Relaxed structures from a DFT study of ClF3 adsorbed on hydroxylated monoclinic HfO2(-111), with 2.3 terminal OH and 2.3 bridging OH per nm²

They can include metastable forms and reference structures, such as a clean host or a free molecule. Learned potentials proposed many of the starting structures, and made any amorphous part.

A slab (ClF3H12Hf36O78), relaxed in r2SCAN+rVV10 with the first 45 atoms held:
130
Lattice="11.8704 0 0 -4.9449 11.0328 0 0 0 32" pbc="T T F"
H 5.751 0.775 5.004
H 0.148 4.439 5
H 6.411 8.122 5.001
O 6.536 0.742 5.556
O 0.933 4.409 5.553
O 7.196 8.091 5.554
H 7.313 2.317 5.789
H 1.708 5.995 5.787
H -3.897 9.674 5.787
O 7.827 3.063 6.194
O 2.221 6.74 6.193
O -3.384 10.418 6.194
O 10.59 0.437 6.717
O 4.985 4.115 6.717
O -0.62 7.793 6.717
O 4.18 0.523 6.891
O -1.425 4.201 6.891
O 4.84 7.878 6.891
O 1.743 1.992 7.309
Hf 9.5 2.307 7.263
O 8.008 5.67 7.308
Hf 3.895 5.984 7.263
O 2.403 9.348 7.307
Hf -1.71 9.662 7.263
Hf 6.26 0.164 7.485
O 8.253 0.694 7.528
Hf 3.756 2.563 7.468
Hf 0.655 3.841 7.484
O 2.648 4.372 7.528
Hf -1.849 6.241 7.467
Hf 6.92 7.519 7.484
O -2.957 8.05 7.527
Hf 4.416 9.918 7.467
Hf 0.508 0.409 7.787
Hf 6.774 4.087 7.787
Hf 1.168 7.764 7.787
O 5.817 2.115 8.188
O 0.213 5.793 8.187
O 6.478 9.47 8.187
O -0.555 2.245 8.378
O 5.71 5.923 8.378
O 0.104 9.6 8.378
O 8.502 3.201 8.729
O 2.897 6.879 8.728
O -2.708 10.556 8.728
O 3.697 2.759 9.432
O -1.912 6.426 9.431
O 4.354 10.123 9.436
O 6.62 0.148 9.798
O 0.996 3.82 9.789
O 7.274 7.489 9.787
O 0.203 0.305 9.942
O 6.476 3.972 9.938
O 0.872 7.662 9.937
Hf 5.493 1.976 10.298
Hf -0.115 5.652 10.292
Hf 6.149 9.329 10.293
Hf 5.997 5.944 10.542
Hf 0.392 9.636 10.543
O 4.225 0.416 10.62
Hf -0.272 2.277 10.592
O 4.888 7.76 10.613
O 9.625 1.671 10.678
O -1.379 4.088 10.658
O 4.018 5.358 10.659
Hf 2.909 7.171 10.748
O -1.588 9.043 10.659
Hf -2.706 10.856 10.745
Hf 8.521 3.477 10.759
Hf 8.372 0.11 11.007
Hf 2.751 3.801 10.972
Hf -2.847 7.483 10.968
O 1.761 1.803 11.358
O 8.051 5.441 11.376
O 2.44 9.153 11.375
O 7.242 1.953 11.517
O 1.627 5.627 11.489
O -3.976 9.315 11.486
O 4.545 3.02 11.83
O -1.041 6.713 11.824
O 5.208 10.328 11.849
O -0.328 2.487 12.637
O 5.985 6.189 12.568
O 0.376 9.875 12.574
O 3.195 7.161 12.9
O -2.408 10.871 12.909
O 8.831 3.458 13.02
O -3.183 7.365 13.042
O 8.086 0.004 13.135
O 2.426 3.668 13.07
Hf 1.441 1.675 13.499
Hf 7.737 5.356 13.507
Hf 2.124 9.021 13.506
O 5.583 1.386 13.653
O -0.005 5.111 13.727
O 6.266 8.694 13.724
Hf 7.521 1.934 13.828
Hf 4.468 3.209 13.792
Hf 1.994 5.605 13.802
Hf -1.108 6.951 13.779
Hf -3.61 9.275 13.801
Hf 5.179 10.435 13.837
O 0.243 0.06 14.008
O 6.483 3.774 13.977
Hf 4.998 7.09 14.038
O 0.915 7.462 14.003
Hf -0.612 10.83 14.021
Hf -1.233 3.602 14.152
O 4.059 5.227 14.411
O -1.546 8.943 14.405
O -2.338 5.455 14.502
O 3.913 8.914 14.543
O 9.723 1.481 14.581
O 3.275 1.654 14.553
O 0.526 2.742 15.052
O 6.693 6.368 15.088
O 1.077 10.077 15.083
H 1.016 3.454 15.533
H 7.206 7.123 15.49
H 1.57 10.806 15.53
O 7.173 1.435 15.742
O 1.707 5.068 15.735
O 7.964 8.643 15.707
F 10.02 3.453 16.143
F 5.16 10.668 16.168
H 2.466 5.067 16.323
H -3.159 8.623 16.308
Cl 10.132 1.386 16.383
H 7.684 1.619 16.532
F 10.499 1.105 18.079

A slab (ClF3H12Hf36O78), relaxed in r2SCAN+rVV10 with the first 45 atoms held:
130
Lattice="11.8704 0 0 -4.9449 11.0328 0 0 0 32" pbc="T T F"
H 5.751 0.775 5.004
H 0.148 4.439 5
H 6.411 8.122 5.001
O 6.536 0.742 5.556
O 0.933 4.409 5.553
O 7.196 8.091 5.554
H 7.313 2.317 5.789
H 1.708 5.995 5.787
H -3.897 9.674 5.787
O 7.827 3.063 6.194
O 2.221 6.74 6.193
O -3.384 10.418 6.194
O 10.59 0.437 6.717
O 4.985 4.115 6.717
O -0.62 7.793 6.717
O 4.18 0.523 6.891
O -1.425 4.201 6.891
O 4.84 7.878 6.891
O 1.743 1.992 7.309
Hf 9.5 2.307 7.263
O 8.008 5.67 7.308
Hf 3.895 5.984 7.263
O 2.403 9.348 7.307
Hf -1.71 9.662 7.263
Hf 6.26 0.164 7.485
O 8.253 0.694 7.528
Hf 3.756 2.563 7.468
Hf 0.655 3.841 7.484
O 2.648 4.372 7.528
Hf -1.849 6.241 7.467
Hf 6.92 7.519 7.484
O -2.957 8.05 7.527
Hf 4.416 9.918 7.467
Hf 0.508 0.409 7.787
Hf 6.774 4.087 7.787
Hf 1.168 7.764 7.787
O 5.817 2.115 8.188
O 0.213 5.793 8.187
O 6.478 9.47 8.187
O -0.555 2.245 8.378
O 5.71 5.923 8.378
O 0.104 9.6 8.378
O 8.502 3.201 8.729
O 2.897 6.879 8.728
O -2.708 10.556 8.728
O 3.7 2.764 9.43
O -1.91 6.442 9.431
O 4.367 10.127 9.438
O 6.613 0.143 9.801
O 1.009 3.827 9.778
O 7.277 7.516 9.795
O 0.207 0.294 9.943
O 6.467 3.976 9.935
O 0.861 7.662 9.944
Hf 5.497 1.977 10.295
Hf -0.109 5.651 10.288
Hf 6.146 9.336 10.292
Hf -0.267 2.277 10.541
Hf 5.996 5.957 10.545
O 4.225 0.412 10.61
O -1.383 4.085 10.598
O 4.885 7.769 10.599
Hf 0.386 9.636 10.604
O 9.633 1.666 10.69
O 4.028 5.367 10.682
O -1.599 9.034 10.69
Hf -2.68 10.863 10.747
Hf 8.513 3.481 10.75
Hf 2.901 7.182 10.752
Hf 8.356 0.111 10.998
Hf 2.759 3.809 10.97
Hf -2.846 7.458 10.978
O 1.776 1.8 11.34
O 8.029 5.455 11.345
O 2.432 9.155 11.355
O 7.236 1.948 11.504
O 1.629 5.641 11.485
O -3.974 9.32 11.54
O 4.553 3.005 11.835
O -1.07 6.662 11.833
O 5.21 10.303 11.875
O -0.274 2.561 12.562
O 6.007 6.269 12.582
O 0.36 9.871 12.633
O 8.814 3.515 12.921
O 3.208 7.197 12.915
O -2.361 10.904 12.944
O 2.429 3.699 13.046
O -3.221 7.314 13.07
O 3.094 11.022 13.088
Hf 1.483 1.712 13.482
Hf 7.752 5.341 13.489
Hf 2.108 9.04 13.506
O -0.003 5.05 13.74
Hf -3.581 9.316 13.688
O 5.589 1.401 13.803
Hf 7.588 1.917 13.826
Hf 4.498 3.241 13.795
Hf 1.986 5.607 13.813
Hf -1.109 6.865 13.793
Hf 5.164 10.571 13.832
O 0.253 0.111 13.915
Hf -1.251 3.458 14.039
O 6.513 3.775 13.964
Hf 4.998 7.152 14.046
O 0.9 7.432 14.004
O 6.336 8.758 13.968
Hf -0.613 10.876 14.223
O -1.607 8.817 14.34
O 9.684 1.554 14.406
O 4.07 5.271 14.415
O 3.244 1.768 14.522
O 3.939 9.006 14.549
O -2.349 5.334 14.577
O 0.42 2.692 15.087
O 6.664 6.298 15.126
O 1.173 10.051 15.089
H 0.94 3.423 15.516
H 1.656 10.761 15.572
O 1.709 4.984 15.725
H 7.167 6.867 15.716
O 7.352 1.395 15.764
O -3.547 9.428 15.933
H -2.627 9.134 16.079
F -1.233 10.796 16.174
H 8.144 1.379 16.308
H 2.48 4.931 16.294
Cl 1.574 0.116 16.776
F 11.829 0.043 17.051
F 1.647 1.627 17.594

A slab (ClF3H12Hf36O78), relaxed in r2SCAN+rVV10 with the first 45 atoms held:
130
Lattice="11.8704 0 0 -4.9449 11.0328 0 0 0 32" pbc="T T F"
H 5.751 0.775 5.004
H 0.148 4.439 5
H 6.411 8.122 5.001
O 6.536 0.742 5.556
O 0.933 4.409 5.553
O 7.196 8.091 5.554
H 7.313 2.317 5.789
H 1.708 5.995 5.787
H -3.897 9.674 5.787
O 7.827 3.063 6.194
O 2.221 6.74 6.193
O -3.384 10.418 6.194
O 10.59 0.437 6.717
O 4.985 4.115 6.717
O -0.62 7.793 6.717
O 4.18 0.523 6.891
O -1.425 4.201 6.891
O 4.84 7.878 6.891
O 1.743 1.992 7.309
Hf 9.5 2.307 7.263
O 8.008 5.67 7.308
Hf 3.895 5.984 7.263
O 2.403 9.348 7.307
Hf -1.71 9.662 7.263
Hf 6.26 0.164 7.485
O 8.253 0.694 7.528
Hf 3.756 2.563 7.468
Hf 0.655 3.841 7.484
O 2.648 4.372 7.528
Hf -1.849 6.241 7.467
Hf 6.92 7.519 7.484
O -2.957 8.05 7.527
Hf 4.416 9.918 7.467
Hf 0.508 0.409 7.787
Hf 6.774 4.087 7.787
Hf 1.168 7.764 7.787
O 5.817 2.115 8.188
O 0.213 5.793 8.187
O 6.478 9.47 8.187
O -0.555 2.245 8.378
O 5.71 5.923 8.378
O 0.104 9.6 8.378
O 8.502 3.201 8.729
O 2.897 6.879 8.728
O -2.708 10.556 8.728
O 3.695 2.74 9.428
O -1.909 6.438 9.427
O 4.347 10.113 9.456
O 6.623 0.124 9.791
O 1.001 3.835 9.768
O 7.265 7.539 9.822
O 6.461 3.97 9.934
O 0.864 7.663 9.919
O 0.2 0.287 9.951
Hf 5.504 1.976 10.294
Hf -0.127 5.645 10.294
Hf 6.133 9.355 10.349
Hf -0.268 2.277 10.54
Hf 5.991 5.968 10.537
Hf 0.358 9.623 10.488
O -1.39 4.075 10.587
O 4.861 7.774 10.607
O -1.601 9.042 10.617
O 4.255 0.401 10.666
O 9.633 1.65 10.706
Hf 8.51 3.479 10.746
O 4.012 5.382 10.666
Hf 2.89 7.184 10.764
Hf -2.7 10.875 10.76
Hf 2.749 3.815 10.953
Hf -2.838 7.474 10.983
Hf 8.388 0.083 11.052
O 1.764 1.828 11.315
O 8.023 5.459 11.315
O 7.241 1.921 11.508
O 1.62 5.647 11.483
O 2.271 9.177 11.467
O -3.944 9.347 11.59
O 4.559 3.045 11.805
O -1.062 6.643 11.847
O 5.169 10.254 11.935
O -0.254 2.584 12.557
O 6.007 6.277 12.568
O 0.09 9.602 12.704
O 8.798 3.517 12.872
O 3.207 7.184 12.908
O -2.344 11.012 12.88
O 2.443 3.709 13.033
O -3.187 7.331 13.017
O 3.044 10.982 13.163
Hf 1.469 1.735 13.492
Hf 7.768 5.354 13.458
O -0.987 9.002 13.52
Hf 2.154 8.999 13.602
O 5.562 1.418 13.664
Hf 7.588 1.935 13.781
Hf 4.511 3.301 13.762
O 0.006 5.065 13.752
Hf 1.999 5.608 13.827
Hf -1.101 6.817 13.846
Hf -3.561 9.33 13.796
O 0.266 0.121 13.855
Hf -1.269 3.455 14.033
O 6.52 3.784 13.952
O 6.402 8.757 14.008
Hf 5.178 10.597 14.04
Hf 5.042 7.147 14.065
O 0.94 7.409 14.127
Hf 4.244 0.021 14.2
O 9.638 1.615 14.353
O 4.091 5.287 14.42
O -2.349 5.243 14.535
O 3.277 1.857 14.59
O 3.923 8.907 14.565
O 0.405 2.705 15.085
O 6.709 6.294 15.102
O 1.012 10.123 15.083
O -2.472 7.981 15.169
F -2.339 10.451 15.341
H 0.93 3.436 15.513
H 1.552 10.85 15.499
H 7.283 6.876 15.62
O 7.268 1.359 15.702
O 1.742 4.933 15.722
H -2.248 8.382 16.018
F 5.461 10.574 16.042
H 8.024 1.291 16.293
H 2.508 4.886 16.3
Cl 7.144 9.596 16.996
F -3.38 8.859 17.721
